Relaxed structures from a DFT study of interstitial H in amorphous In-Ga-Zn oxide (In:Ga:Zn = 4:1:1)

They can include metastable forms and reference structures, such as a clean host or a free molecule. Learned potentials proposed many of the starting structures, and made any amorphous part.

A periodic cell (Ga12HIn48O102Zn12, charge +1), relaxed in r2SCAN:
175
Lattice="13.239 0 0 0 13.239 0 0 0 13.239" pbc="T T T"
O 7.114 5.228 0.134
O 5.857 7.733 0.334
O 4.067 9.861 0.284
O 10.627 10.966 0.3
O 11.028 5.03 0.528
O 9.109 7.308 0.531
O 1.657 1.973 0.69
In 0.678 3.931 0.818
O 3.865 13.225 0.827
O 11.71 8.368 0.934
O 6.691 11.244 0.926
Zn 8.589 1.894 1.011
In 5.479 4.153 0.986
In 3.748 7.802 0.976
O 8.762 13.18 1.084
O 0.259 6.088 1.197
Ga 11.668 6.594 1.218
In 12.998 0.862 1.367
In 4.653 11.457 1.401
In 0.121 9.475 1.528
In 7.314 6.95 1.693
O 6.867 2.587 1.789
O 4.316 2.752 2.122
O 3.217 5.935 2.067
O 12.556 2.79 2.151
O 8.803 5.297 2.24
O 1.797 8.519 2.207
Ga 7.701 12.126 2.206
In 2.799 1.062 2.267
In 10.732 11.549 2.27
In 10.814 4.025 2.395
O 1.171 12.976 2.413
O 11.484 0.149 2.626
O 6.074 5.353 2.729
H 9.414 5.884 2.733
O 9.372 2.547 2.811
Ga 5.766 1.599 2.976
O 11.115 6.104 2.97
O 4.342 8.209 3.003
O 12.481 10.661 2.968
O 8.933 11.052 3.041
O 1.188 4.424 3.105
In 1.281 6.533 3.054
Zn 3.046 3.812 3.161
O 7.374 8.436 3.216
In 7.659 3.959 3.406
O 4.552 10.924 3.363
O 6.729 13.142 3.406
O 4.353 0.521 3.668
In 4.446 6.232 3.879
In 10.763 1.467 4.083
O 2.223 2.105 4.104
O 13.043 7.72 4.147
In 2.695 9.118 4.081
In 0.282 12.391 4.18
In 0.194 3.02 4.281
In 5.67 9.12 4.319
Ga 11.317 7.13 4.442
O 11.258 3.579 4.541
In 8.56 9.597 4.526
Ga 5.417 12.104 4.506
O 6.588 2.395 4.56
O 10.553 8.829 4.655
O 3.972 4.367 4.762
O 2.47 6.979 4.837
O 1.311 10.454 4.821
O 12.724 1.128 4.878
In 12.573 9.657 4.988
O 8.239 5.076 5.054
O 6.689 10.795 5.134
O 9.589 0.261 5.239
Ga 3.269 0.828 5.183
O 5.469 7.25 5.41
O 12.133 11.625 5.594
O 1.794 13.027 5.606
Zn 5.373 3.426 5.702
O 3.914 9.672 5.692
In 7.843 1.151 5.777
O 4.357 12.587 5.98
In 9.944 4.576 6.148
O 10.842 6.532 6.128
Zn 2.774 3.572 6.231
O 8.086 8.146 6.243
Zn 2.661 11.187 6.303
O 4.054 2.037 6.411
O 0.852 3.127 6.399
In 7.106 6.284 6.405
O 9.139 10.594 6.401
Ga 2.196 6.521 6.636
In 10.469 12.184 6.681
In 0.543 0.965 6.815
O 8.803 2.719 6.818
O 0.461 5.896 6.934
Zn 4.588 8.372 7.034
In 9.965 8.665 6.968
O 12.169 8.951 7.03
Zn 7.251 11.027 7.123
O 6.914 13.122 7.124
O 6.053 4.404 7.158
O 3.065 5.066 7.357
Zn 12.323 7.058 7.424
O 11.398 3.882 7.553
Ga 13.211 4.252 7.628
In 4.928 0.579 7.697
O 11.971 0.668 7.713
O 2.775 7.884 7.706
O 8.666 5.346 7.904
O 1.559 11.302 7.923
O 5.767 9.784 8.012
In 10.423 2.13 8.117
O 5.834 6.977 8.077
O 9.594 0.157 8.312
O 1.943 1.093 8.335
In 7.47 3.619 8.53
In 13.095 10.307 8.472
O 11.054 10.989 8.502
In 4.651 5.279 8.669
O 6.23 1.772 8.975
In 7.015 8.389 9.005
O 9.111 8.411 8.979
O 7.775 11.233 9.129
O 11.527 6.868 9.184
O 4.173 12.619 9.151
In 7.763 0.186 9.291
O 0.446 3.973 9.372
Zn 1.901 2.633 9.513
In 11.39 12.919 9.515
O 8.927 2.516 9.628
In 9.648 6.098 9.562
In 4.953 10.778 9.645
In 1.995 12.593 9.571
O 0.476 8.697 9.739
In 2.484 7.98 9.772
In 9.509 10.309 9.956
O 3.488 3.588 10.053
O 6.147 4.513 10.055
O 13.132 11.873 10.144
O 3.54 6.291 10.227
O 3.208 9.819 10.222
O 11.385 1.657 10.472
Zn 5.242 2.74 10.481
Ga 12.233 7.944 10.524
O 10.586 4.551 10.81
O 6.142 8.206 10.87
O 1.353 1.395 10.968
Ga 9.974 2.797 11.133
In 12.687 4.704 11.062
O 8.369 6.24 11.136
O 10.325 12.003 11.069
O 11.131 9.282 11.187
O 7.639 0.176 11.381
Ga 3.168 4.874 11.378
O 5.595 11.251 11.531
Ga 12.892 1.562 11.618
In 6.258 6.185 11.648
O 2.526 12.203 11.56
Zn 5.748 13.136 11.731
O 4.742 1.477 11.811
O 12.655 6.676 11.757
O 8.4 10.04 12.018
In 12.211 11.353 12.048
O 1.542 4.879 12.237
In 2.501 10.205 12.162
In 2.842 0.843 12.391
O 12.661 3.156 12.479
O 4.587 5.009 12.538
O 2.457 7.996 12.454
In 6.304 9.563 12.546
In 8.777 12.098 12.525
O 12.509 0.144 12.749
O 9.221 2.981 12.777
In 9.158 5.229 12.828
Zn 1.078 6.788 12.766
In 9.991 8.972 13.015
O 0.547 10.372 12.977

A periodic cell (Ga12HIn48O102Zn12, charge +1), relaxed in HSE06:
175
Lattice="13.239 0 0 0 13.239 0 0 0 13.239" pbc="T T T"
O 7.089 5.275 0.158
O 4.024 9.904 0.31
O 10.636 10.96 0.309
O 5.841 7.821 0.425
O 11.006 5.037 0.542
O 9.077 7.345 0.513
O 1.658 1.955 0.7
In 0.696 3.903 0.817
O 3.815 13.205 0.833
O 11.73 8.346 0.905
O 6.685 11.292 0.897
Zn 8.587 1.922 1.003
In 5.464 4.204 1.019
In 3.744 7.856 1.024
O 8.747 13.2 1.049
O 0.257 6.05 1.202
Ga 11.685 6.583 1.225
In 13.002 0.853 1.393
In 4.663 11.471 1.404
In 0.118 9.473 1.516
In 7.309 7 1.707
O 6.868 2.63 1.801
O 4.321 2.773 2.117
O 12.566 2.788 2.149
O 3.233 5.957 2.092
O 8.785 5.338 2.232
Ga 7.704 12.149 2.185
In 2.804 1.073 2.27
O 1.755 8.514 2.255
In 10.737 11.544 2.275
In 10.84 4.026 2.404
O 1.166 13 2.456
O 11.448 0.159 2.599
O 6.076 5.383 2.746
H 9.442 5.895 2.695
O 9.386 2.579 2.8
Ga 5.777 1.629 2.983
O 11.096 6.106 2.964
In 1.281 6.518 3.048
O 12.481 10.657 2.951
O 8.93 11.073 3.03
O 1.195 4.416 3.108
O 4.289 8.233 3.054
Zn 3.058 3.818 3.182
O 7.353 8.473 3.228
In 7.669 3.99 3.398
O 4.635 10.952 3.353
O 6.747 13.165 3.399
O 4.364 0.55 3.654
In 4.451 6.249 3.896
In 10.772 1.47 4.067
O 2.235 2.107 4.113
O 13.037 7.703 4.166
In 2.635 9.061 4.15
In 0.3 12.379 4.205
In 0.203 3.011 4.272
In 5.648 9.156 4.309
Ga 11.307 7.131 4.438
O 11.273 3.569 4.53
In 8.559 9.605 4.521
Ga 5.464 12.124 4.506
O 6.608 2.414 4.561
O 10.544 8.827 4.622
O 3.987 4.384 4.771
O 1.28 10.439 4.842
O 12.733 1.126 4.862
O 2.45 6.952 4.851
In 12.537 9.657 4.97
O 8.233 5.066 5.068
Ga 3.283 0.823 5.178
O 6.698 10.791 5.16
O 9.608 0.302 5.255
O 5.479 7.276 5.412
O 12.107 11.628 5.56
O 1.8 13.035 5.626
Zn 5.381 3.431 5.71
O 3.894 9.686 5.69
In 7.861 1.179 5.772
O 4.379 12.604 5.955
In 9.94 4.579 6.149
O 10.84 6.519 6.111
Zn 2.78 3.557 6.229
O 8.115 8.134 6.215
Zn 2.645 11.19 6.311
O 4.062 2.027 6.416
O 0.846 3.136 6.387
In 7.114 6.299 6.406
O 9.161 10.598 6.383
Ga 2.194 6.494 6.645
In 10.47 12.195 6.676
In 0.527 0.986 6.803
O 8.806 2.729 6.821
O 0.464 5.903 6.988
Zn 4.606 8.382 7.024
In 9.947 8.678 6.983
O 12.131 8.965 7.015
Zn 7.274 11.026 7.131
O 6.931 13.144 7.094
O 6.063 4.412 7.165
O 3.076 5.05 7.358
Zn 12.303 7.066 7.404
O 11.399 3.87 7.53
Ga 13.206 4.245 7.628
In 4.959 0.564 7.674
O 11.967 0.679 7.712
O 2.792 7.868 7.683
O 8.672 5.34 7.91
O 1.547 11.27 7.945
In 10.419 2.136 8.107
O 5.851 6.97 8.083
O 5.765 9.771 8.066
O 9.604 0.173 8.31
O 1.877 1.09 8.349
In 7.47 3.619 8.525
In 13.069 10.307 8.47
O 11.055 11.009 8.497
In 4.652 5.285 8.664
O 6.244 1.751 8.965
In 6.994 8.375 9.049
O 9.069 8.451 8.976
O 7.816 11.263 9.101
O 4.133 12.6 9.079
O 11.472 6.923 9.156
In 7.778 0.181 9.277
O 0.446 3.958 9.364
Zn 1.893 2.62 9.537
In 11.383 12.928 9.514
O 8.943 2.542 9.616
In 9.674 6.034 9.565
In 4.871 10.779 9.634
In 1.959 12.6 9.556
In 2.45 7.963 9.716
O 0.457 8.685 9.7
O 6.133 4.495 10.036
In 9.511 10.317 9.952
O 3.488 3.574 10.06
O 13.111 11.88 10.147
O 3.486 6.278 10.203
O 3.21 9.743 10.259
O 11.379 1.632 10.507
Zn 5.223 2.697 10.464
Ga 12.223 7.936 10.509
O 10.665 4.52 10.745
O 6.2 8.117 10.925
O 1.347 1.381 10.997
Ga 9.986 2.82 11.123
In 12.729 4.68 11.063
O 8.402 6.125 11.134
O 10.336 11.992 11.071
O 11.125 9.267 11.185
O 7.647 0.149 11.356
Ga 3.182 4.865 11.375
O 5.603 11.197 11.488
O 2.535 12.17 11.514
Ga 12.887 1.55 11.643
In 6.294 6.104 11.614
O 12.713 6.656 11.696
Zn 5.771 13.087 11.723
O 4.723 1.402 11.772
O 8.406 10.052 12.024
In 12.211 11.369 12.054
In 2.487 10.187 12.171
O 1.57 4.852 12.255
In 2.836 0.795 12.384
O 12.678 3.155 12.486
O 4.614 4.979 12.516
In 6.319 9.548 12.541
In 8.787 12.101 12.515
O 2.446 8.005 12.551
O 12.526 0.138 12.779
O 9.209 3.015 12.755
Zn 1.094 6.756 12.771
In 9.13 5.24 12.894
In 10.002 8.982 13.009
O 0.537 10.383 12.979

A periodic cell (Ga12In48O102Zn12), relaxed in r2SCAN:
174
Lattice="13.239 0 0 0 13.239 0 0 0 13.239" pbc="T T T"
O 7.037 5.218 0.118
O 4.078 9.867 0.302
O 10.625 10.954 0.301
O 5.909 7.756 0.426
O 11.106 5.029 0.483
O 9.117 7.324 0.552
O 1.629 1.993 0.691
In 0.589 3.943 0.827
O 3.841 13.233 0.828
O 11.732 8.364 0.903
O 6.718 11.314 0.918
Zn 8.6 1.902 1.03
In 5.442 4.176 0.993
In 3.784 7.796 0.991
O 8.809 13.177 1.111
O 0.309 6.109 1.152
Ga 11.701 6.589 1.197
In 12.975 0.894 1.37
In 4.673 11.478 1.389
In 0.125 9.485 1.515
O 6.834 2.553 1.747
In 7.417 6.896 1.779
O 4.289 2.777 2.119
O 8.822 5.123 2.078
O 3.223 5.93 2.083
O 12.478 2.807 2.171
O 1.776 8.513 2.219
Ga 7.714 12.159 2.237
In 2.785 1.093 2.265
In 10.719 11.543 2.266
O 1.164 12.999 2.405
In 10.695 4.135 2.451
O 11.526 0.109 2.664
O 6.069 5.37 2.745
O 9.362 2.485 2.835
Ga 5.761 1.622 2.973
O 11.355 6.081 2.97
In 1.236 6.537 3.05
O 4.304 8.227 3.026
O 12.47 10.652 2.962
Zn 3.023 3.853 3.141
O 1.159 4.433 3.095
O 8.928 11.06 3.068
O 7.371 8.439 3.257
O 4.628 10.95 3.349
In 7.681 3.98 3.35
O 6.763 13.173 3.462
O 4.356 0.537 3.65
In 4.444 6.244 3.885
In 10.763 1.475 4.066
O 2.213 2.128 4.107
In 2.642 9.08 4.115
O 13.064 7.746 4.223
In 0.254 12.41 4.157
In 0.152 3.045 4.271
In 5.652 9.147 4.307
Ga 11.313 7.136 4.42
O 6.586 2.433 4.537
Ga 5.445 12.123 4.522
O 11.22 3.59 4.571
O 10.54 8.829 4.638
In 8.553 9.594 4.554
O 3.962 4.375 4.752
O 2.455 6.958 4.835
O 1.297 10.473 4.816
O 12.716 1.145 4.88
In 12.552 9.674 4.991
O 8.21 5.069 5.055
O 9.597 0.271 5.247
Ga 3.264 0.839 5.167
O 6.69 10.797 5.169
O 5.458 7.272 5.416
O 12.129 11.641 5.599
O 1.786 13.037 5.586
In 7.839 1.168 5.73
Zn 5.372 3.441 5.683
O 3.895 9.687 5.681
O 4.35 12.599 5.968
In 9.925 4.582 6.142
O 10.824 6.542 6.11
Zn 2.76 3.567 6.194
O 8.071 8.14 6.297
Zn 2.643 11.205 6.282
O 4.055 2.043 6.398
O 0.838 3.131 6.386
In 7.088 6.277 6.401
O 9.142 10.584 6.421
Ga 2.183 6.507 6.632
In 10.457 12.19 6.682
In 0.536 0.97 6.803
O 8.786 2.719 6.827
O 0.45 5.893 6.946
Zn 4.578 8.38 7.021
In 9.957 8.646 7.003
O 12.15 8.966 7.031
Zn 7.252 11.046 7.138
O 6.913 13.151 7.098
O 6.039 4.398 7.161
O 3.051 5.051 7.342
Zn 12.312 7.064 7.391
O 11.387 3.886 7.547
Ga 13.199 4.242 7.625
In 4.929 0.585 7.685
O 11.971 0.673 7.718
O 2.758 7.892 7.676
O 8.656 5.351 7.924
O 1.554 11.305 7.917
O 5.762 9.772 8.018
In 10.417 2.135 8.117
O 5.8 6.961 8.075
O 9.59 0.159 8.314
O 1.951 1.081 8.316
In 7.467 3.615 8.524
In 13.079 10.323 8.462
O 11.037 10.995 8.509
In 4.628 5.259 8.665
O 6.217 1.776 8.979
In 7.001 8.356 8.988
O 9.083 8.438 9.012
O 11.473 6.938 9.14
O 7.74 11.277 9.134
O 4.181 12.616 9.141
In 7.765 0.226 9.303
O 0.463 3.95 9.354
Zn 1.909 2.617 9.493
In 11.375 12.915 9.518
O 8.91 2.491 9.637
In 9.666 6.043 9.602
In 4.976 10.786 9.649
In 1.999 12.589 9.566
In 2.471 7.993 9.737
O 0.472 8.718 9.721
O 3.49 3.58 10.039
O 6.138 4.507 10.049
In 9.476 10.327 9.964
O 13.126 11.877 10.142
O 3.476 6.277 10.187
O 3.232 9.808 10.219
O 11.38 1.628 10.472
Zn 5.235 2.732 10.488
Ga 12.224 7.956 10.495
O 10.679 4.476 10.677
O 6.179 8.154 10.886
O 1.351 1.374 10.951
Ga 9.987 2.804 11.129
In 12.727 4.68 11.063
O 10.303 12.005 11.079
O 8.43 6.127 11.206
O 11.139 9.297 11.185
O 7.62 0.17 11.397
Ga 3.144 4.87 11.361
Ga 12.888 1.53 11.609
In 6.291 6.14 11.631
O 5.598 11.22 11.551
O 2.542 12.193 11.551
O 12.7 6.678 11.689
Zn 5.734 13.115 11.742
O 4.722 1.454 11.798
O 8.395 10.037 12.021
In 12.203 11.339 12.043
O 1.514 4.854 12.21
In 2.523 10.194 12.163
In 2.821 0.839 12.394
O 12.649 3.117 12.47
O 4.548 5.022 12.523
O 2.494 7.997 12.471
In 8.753 12.095 12.549
In 6.318 9.523 12.565
Zn 1.108 6.787 12.725
O 12.518 0.125 12.758
O 9.235 2.964 12.771
In 9.119 5.179 13.013
In 9.999 8.963 13.007
O 0.56 10.372 12.962

A periodic cell (Ga12HIn48O102Zn12, charge -1), relaxed in r2SCAN:
175
Lattice="13.239 0 0 0 13.239 0 0 0 13.239" pbc="T T T"
O 6.922 5.507 0.213
O 10.645 10.948 0.337
O 11.079 5.064 0.403
O 8.856 7.496 0.409
O 1.718 1.949 0.689
O 5.825 8.171 0.657
O 3.396 9.983 0.732
In 0.75 3.889 0.802
O 6.811 11.689 0.826
O 3.942 13.189 0.771
Zn 8.639 1.981 1.042
In 3.7 7.881 1.032
O 11.754 8.279 0.955
In 5.277 4.474 1.089
O 0.504 5.998 1.059
Ga 11.93 6.491 1.079
O 8.989 0.028 1.17
In 4.777 11.355 1.22
In 13.04 0.891 1.386
In 0.124 9.497 1.55
O 6.896 2.655 1.762
O 3.672 5.81 1.79
In 7.364 7.076 1.851
O 4.337 2.794 2.119
O 8.932 5.178 2.066
In 2.882 0.998 2.229
O 12.586 2.82 2.163
O 1.556 8.264 2.337
In 10.712 11.619 2.276
Ga 7.756 12.352 2.262
In 10.802 4.165 2.432
O 1.213 12.966 2.402
O 11.61 0.13 2.722
O 9.443 2.537 2.832
O 6.191 5.495 2.88
O 11.865 5.936 2.929
Ga 5.802 1.731 2.96
O 12.428 10.659 2.981
O 1.272 4.452 3.14
O 4.145 8.228 3.089
O 8.901 11.154 3.056
Zn 3.054 3.745 3.201
O 4.886 11.009 3.234
In 7.743 4.046 3.322
In 0.741 6.473 3.271
H 9.633 7.126 3.416
O 7.326 8.547 3.387
O 6.89 0.069 3.585
O 4.44 0.565 3.648
In 4.389 6.241 3.848
In 10.79 1.506 4.102
O 2.235 2.064 4.069
In 0.236 12.405 4.141
In 2.471 8.947 4.175
In 0.192 3.044 4.265
Ga 10.932 7.241 4.26
In 5.543 9.208 4.304
O 12.747 7.812 4.373
O 6.617 2.514 4.527
Ga 5.503 12.191 4.489
O 11.267 3.607 4.579
In 8.48 9.8 4.61
O 3.956 4.393 4.768
O 2.288 6.867 4.821
O 1.23 10.448 4.821
O 12.746 1.156 4.892
O 10.417 9.075 4.9
O 8.216 5.076 5.076
In 12.459 9.73 5.101
Ga 3.278 0.809 5.152
O 6.645 10.825 5.241
O 9.624 0.276 5.257
O 5.383 7.286 5.394
O 3.81 9.673 5.646
O 1.791 13.007 5.566
In 7.828 1.153 5.661
Zn 5.367 3.429 5.657
O 12.128 11.72 5.663
O 4.358 12.592 5.933
O 10.71 6.622 6.085
Zn 2.759 3.533 6.216
In 9.934 4.626 6.15
In 7.007 6.251 6.342
Zn 2.608 11.187 6.26
O 4.057 2.026 6.386
O 0.847 3.098 6.39
O 7.917 8.126 6.631
O 9.015 10.644 6.579
Ga 2.122 6.479 6.653
In 10.417 12.194 6.729
In 0.526 0.921 6.8
O 8.789 2.699 6.804
O 0.391 5.862 6.922
Zn 4.524 8.38 7.023
In 9.911 8.67 7.034
O 6.04 4.379 7.125
O 12.144 8.986 7.136
O 6.914 13.169 7.072
Zn 7.147 11.097 7.213
O 2.999 5.029 7.338
Zn 12.242 7.058 7.286
O 11.378 3.881 7.533
Ga 13.19 4.214 7.62
In 4.938 0.556 7.677
O 2.696 7.883 7.668
O 11.969 0.712 7.76
O 8.665 5.328 7.947
O 1.533 11.277 7.906
O 5.692 6.922 8.038
O 5.724 9.755 8.044
In 10.399 2.139 8.12
O 1.971 1.018 8.292
O 9.573 0.152 8.363
In 7.492 3.578 8.462
In 13.073 10.304 8.533
In 4.615 5.192 8.607
O 11.02 11.024 8.551
In 7.071 8.277 8.759
O 6.231 1.754 8.954
O 11.546 6.9 9.146
O 9.146 8.46 9.09
O 4.218 12.544 9.117
O 0.493 3.911 9.331
O 7.59 11.315 9.265
In 7.753 0.263 9.369
Zn 1.913 2.561 9.456
In 2.045 12.531 9.534
In 11.38 12.935 9.548
In 9.745 5.99 9.59
O 8.906 2.47 9.658
In 5.084 10.779 9.739
In 2.532 7.981 9.759
O 0.534 8.736 9.812
O 3.532 3.507 9.909
O 6.163 4.418 9.948
In 9.453 10.362 9.977
O 3.511 6.227 10.149
O 3.295 9.8 10.23
O 13.132 11.876 10.151
O 11.375 1.609 10.542
Zn 5.255 2.667 10.494
Ga 12.272 7.928 10.509
O 10.793 4.402 10.551
O 6.353 7.969 10.773
O 1.367 1.378 10.957
Ga 9.99 2.845 11.14
In 12.786 4.646 11.058
O 10.308 12.014 11.112
O 8.482 5.873 11.182
O 11.191 9.28 11.208
Ga 3.204 4.773 11.26
O 7.612 0.134 11.465
In 6.364 5.931 11.459
O 2.513 12.165 11.526
Ga 12.909 1.519 11.631
O 4.749 1.306 11.701
O 12.76 6.646 11.714
O 5.486 11.027 11.785
O 8.494 10.072 12.001
In 12.203 11.332 12.042
Zn 5.793 12.988 11.975
O 1.6 4.778 12.126
In 2.467 10.181 12.144
O 4.689 4.721 12.31
In 2.86 0.795 12.363
O 2.587 7.965 12.371
In 6.59 9.3 12.377
O 12.707 3.109 12.503
Zn 1.248 6.716 12.648
In 8.792 12.126 12.631
O 12.559 0.108 12.787
O 9.199 3.041 12.76
O 0.497 10.292 12.95
In 10.092 8.957 13.034
In 9.039 5.251 13.126

A periodic cell (Ga12HIn48O102Zn12, charge -1), relaxed in HSE06:
175
Lattice="13.239 0 0 0 13.239 0 0 0 13.239" pbc="T T T"
O 6.943 5.504 0.217
O 10.67 10.95 0.326
O 11.082 5.063 0.422
O 8.896 7.488 0.426
O 5.862 8.194 0.645
O 1.696 1.961 0.702
O 3.437 9.986 0.713
In 0.73 3.88 0.797
O 6.654 11.929 0.788
O 3.816 13.18 0.801
O 11.764 8.268 0.93
Zn 8.645 2.002 1.039
In 3.748 7.895 1.036
O 8.993 0.033 1.133
In 5.282 4.507 1.094
O 0.495 5.977 1.073
Ga 11.926 6.486 1.1
In 4.701 11.406 1.291
In 13.039 0.892 1.411
In 0.103 9.492 1.552
O 6.898 2.659 1.781
O 3.704 5.837 1.806
In 7.379 7.102 1.836
O 4.338 2.835 2.12
O 8.945 5.161 2.074
In 2.851 1.055 2.243
O 12.585 2.824 2.17
Ga 7.721 12.417 2.209
In 10.699 11.631 2.259
In 10.804 4.165 2.446
O 1.516 8.281 2.378
O 1.199 13.004 2.454
O 11.581 0.137 2.707
O 9.451 2.54 2.833
O 6.214 5.528 2.868
O 11.86 5.938 2.939
Ga 5.786 1.76 2.971
O 12.402 10.662 2.966
O 8.854 11.168 2.958
O 4.132 8.242 3.099
Zn 3.051 3.781 3.214
O 1.26 4.469 3.178
In 7.74 4.061 3.32
In 0.724 6.482 3.285
O 4.91 11.015 3.26
H 9.618 7.1 3.412
O 7.322 8.564 3.382
O 6.891 0.078 3.595
O 4.431 0.585 3.624
In 4.412 6.257 3.844
In 10.794 1.509 4.093
O 2.245 2.092 4.098
In 2.457 8.933 4.198
In 0.237 12.398 4.163
In 0.183 3.053 4.264
Ga 10.91 7.236 4.266
In 5.542 9.207 4.308
O 12.72 7.805 4.394
O 6.617 2.527 4.529
In 8.483 9.851 4.548
Ga 5.535 12.194 4.505
O 11.262 3.6 4.581
O 3.98 4.417 4.766
O 2.275 6.865 4.828
O 1.207 10.437 4.823
O 12.749 1.163 4.876
O 10.385 9.072 4.873
Ga 3.284 0.804 5.146
O 8.194 5.062 5.093
In 12.428 9.727 5.084
O 6.652 10.806 5.242
O 9.633 0.3 5.26
O 5.393 7.29 5.389
In 7.837 1.17 5.639
O 3.804 9.671 5.643
O 12.097 11.714 5.631
O 1.786 13.019 5.584
Zn 5.365 3.429 5.673
O 4.362 12.598 5.908
O 10.684 6.619 6.085
Zn 2.76 3.525 6.199
In 9.917 4.629 6.155
Zn 2.585 11.181 6.259
O 4.058 2.012 6.394
O 0.835 3.116 6.382
In 6.99 6.241 6.355
O 9.026 10.649 6.529
Ga 2.123 6.458 6.652
O 7.9 8.086 6.68
In 10.41 12.201 6.722
In 0.514 0.959 6.785
O 8.777 2.699 6.801
O 0.392 5.878 6.972
Zn 4.535 8.384 7.026
In 9.873 8.676 7.012
O 6.911 13.174 7.007
O 6.04 4.374 7.147
O 12.097 8.995 7.119
Zn 7.174 11.096 7.218
O 3.013 5.014 7.332
Zn 12.216 7.065 7.279
O 11.37 3.88 7.521
In 4.972 0.534 7.649
Ga 13.181 4.218 7.625
O 2.703 7.871 7.645
O 11.965 0.736 7.747
O 1.522 11.233 7.917
O 8.67 5.294 7.967
O 5.68 6.914 8.047
In 10.386 2.142 8.091
O 5.735 9.76 8.088
O 1.892 1.017 8.317
O 9.585 0.167 8.354
In 7.486 3.563 8.471
In 13.048 10.294 8.516
O 11.033 11.056 8.531
In 4.61 5.188 8.622
In 7.068 8.263 8.768
O 6.253 1.713 8.954
O 4.167 12.526 9.035
O 11.5 6.909 9.139
O 9.13 8.528 9.07
O 7.662 11.356 9.228
O 0.49 3.9 9.328
In 7.784 0.26 9.386
Zn 1.905 2.553 9.488
In 2.012 12.525 9.51
In 11.401 12.95 9.526
O 8.932 2.48 9.646
In 9.768 5.913 9.594
In 2.494 7.965 9.705
In 5.005 10.793 9.73
O 0.508 8.716 9.767
O 3.541 3.481 9.95
O 6.153 4.389 9.951
In 9.466 10.381 9.961
O 3.438 6.207 10.122
O 13.13 11.875 10.142
O 3.297 9.726 10.263
Zn 5.249 2.597 10.498
O 10.837 4.368 10.543
Ga 12.258 7.91 10.496
O 11.387 1.573 10.58
O 6.402 7.905 10.776
O 1.381 1.368 10.999
Ga 10.013 2.829 11.138
In 12.818 4.63 11.059
O 10.363 11.992 11.09
O 8.521 5.83 11.191
O 11.197 9.263 11.211
Ga 3.216 4.773 11.274
O 7.694 0.139 11.468
In 6.412 5.885 11.459
O 2.523 12.124 11.479
O 4.794 1.228 11.734
Ga 12.919 1.504 11.663
O 12.803 6.627 11.667
O 5.543 11.004 11.712
O 8.497 10.096 12.032
In 12.239 11.332 12.036
O 1.616 4.758 12.144
Zn 5.92 12.956 12.132
In 2.469 10.153 12.153
In 2.882 0.744 12.344
O 4.7 4.768 12.321
In 6.584 9.288 12.321
O 12.711 3.108 12.499
O 2.591 7.957 12.454
In 8.892 12.144 12.598
O 9.213 3.044 12.749
Zn 1.256 6.693 12.665
O 12.579 0.096 12.817
In 10.099 8.961 13.023
O 0.509 10.295 12.965
In 9.055 5.242 13.144
